Relaxed structures: Fm-3m Ni(110) on P3121 GeO2(10-11)

4 cells of Ni(110) on 1 of GeO2(10-11), with [1-10] along [1-210]; the film is strained by +2.1% and +0.4% in the plane and −1.4% along its normal. The learned potential PET-MAD placed the film on the substrate, for up to three pairs of terminations. DFT then relaxed up to 6 Å on each side of the interface, with the rest of the substrate held and the rest of the film rigid, and the same atoms of each slab alone.

The strained slab of Fm-3m Ni(110) alone (Ni40), relaxed in r2SCAN+rVV10:
40
Lattice="4.9275 0 0 -2.4637 7.081 0 0 0 24" pbc="T T F"
Ni -0.214 2.921 6.615
Ni 2.25 2.921 6.615
Ni -0.212 6.466 6.608
Ni 2.251 6.466 6.608
Ni 1.018 1.17 7.725
Ni 3.482 1.17 7.725
Ni -1.444 4.676 7.719
Ni 1.02 4.676 7.719
Ni -0.213 6.462 8.939
Ni 2.251 6.462 8.939
Ni -0.213 2.927 8.997
Ni 2.251 2.927 8.997
Ni 1.02 1.149 10.175
Ni 3.483 1.149 10.175
Ni -1.444 4.703 10.18
Ni 1.019 4.703 10.18
Ni -0.212 2.927 11.385
Ni 2.251 2.927 11.385
Ni -0.213 6.467 11.381
Ni 2.251 6.467 11.381
Ni 1.02 1.156 12.605
Ni 3.483 1.156 12.605
Ni -1.444 4.697 12.605
Ni 1.02 4.697 12.605
Ni -0.212 2.926 13.814
Ni 2.252 2.926 13.814
Ni -0.212 6.467 13.814
Ni 2.252 6.467 13.814
Ni 1.02 1.156 15.024
Ni 3.483 1.156 15.024
Ni -1.444 4.697 15.024
Ni 1.02 4.697 15.024
Ni -0.212 2.926 16.234
Ni 2.252 2.926 16.234
Ni -0.212 6.467 16.234
Ni 2.252 6.467 16.234
Ni 1.02 1.156 17.443
Ni 3.483 1.156 17.443
Ni -1.444 4.697 17.443
Ni 1.02 4.697 17.443
